Relaxed crystal structures

La12Ni5Bi (Immm), relaxed in r2SCAN:
{"group": "Immm", "cell": {"a": 9.746, "b": 10.174, "c": 10.689}, "sites": [["La", "8l", 0, 0.1866, 0.1919], ["La", "8m", 0.3158, 0, 0.3253], ["La", "8n", 0.3094, 0.1774, 0], ["Ni", "2a", 0, 0, 0], ["Ni", "4g", 0, 0.3683, 0], ["Ni", "4j", 0.5, 0, 0.1241], ["Bi", "2c", 0.5, 0.5, 0]]}

Y12Cu5Bi (Immm), relaxed in r2SCAN:
{"group": "Immm", "cell": {"a": 9.483, "b": 9.706, "c": 10.271}, "sites": [["Y", "8l", 0, 0.1932, 0.2176], ["Y", "8m", 0.3078, 0, 0.3182], ["Y", "8n", 0.2839, 0.1785, 0], ["Cu", "2a", 0, 0, 0], ["Cu", "4g", 0, 0.3617, 0], ["Cu", "4j", 0.5, 0, 0.1185], ["Bi", "2c", 0.5, 0.5, 0]]}

Rb12Au5Bi (Immm), relaxed in r2SCAN:
{"group": "Immm", "cell": {"a": 11.39, "b": 11.154, "c": 12.889}, "sites": [["Rb", "8l", 0, 0.1822, 0.2516], ["Rb", "8m", 0.3261, 0, 0.3516], ["Rb", "8n", 0.2893, 0.1776, 0], ["Au", "2a", 0, 0, 0], ["Au", "4g", 0, 0.272, 0], ["Au", "4j", 0.5, 0, 0.1174], ["Bi", "2c", 0.5, 0.5, 0]]}

K12Au5Bi (Immm), relaxed in r2SCAN:
{"group": "Immm", "cell": {"a": 10.693, "b": 10.839, "c": 12.346}, "sites": [["K", "8l", 0, 0.3262, 0.3528], ["K", "8m", 0.1818, 0, 0.2511], ["K", "8n", 0.1771, 0.2894, 0], ["Au", "2a", 0, 0, 0], ["Au", "4e", 0.2738, 0, 0], ["Au", "4j", 0.5, 0, 0.3792], ["Bi", "2c", 0.5, 0.5, 0]]}

Sc12Ni5Bi (Immm), relaxed in r2SCAN:
{"group": "Immm", "cell": {"a": 8.763, "b": 8.847, "c": 9.265}, "sites": [["Sc", "8l", 0, 0.1992, 0.213], ["Sc", "8m", 0.303, 0, 0.3194], ["Sc", "8n", 0.2871, 0.1792, 0], ["Ni", "2a", 0, 0, 0], ["Ni", "4g", 0, 0.3602, 0], ["Ni", "4j", 0.5, 0, 0.1287], ["Bi", "2c", 0.5, 0.5, 0]]}

Rb5Au2Bi (I4/mcm), relaxed in r2SCAN:
{"group": "I4/mcm", "cell": {"a": 9.109, "c": 16.751}, "sites": [["Rb", "4c", 0, 0, 0], ["Rb", "16l", 0.1761, 0.6761, 0.1405], ["Au", "8h", 0.3877, 0.8877, 0], ["Bi", "4a", 0, 0, 0.25]]}
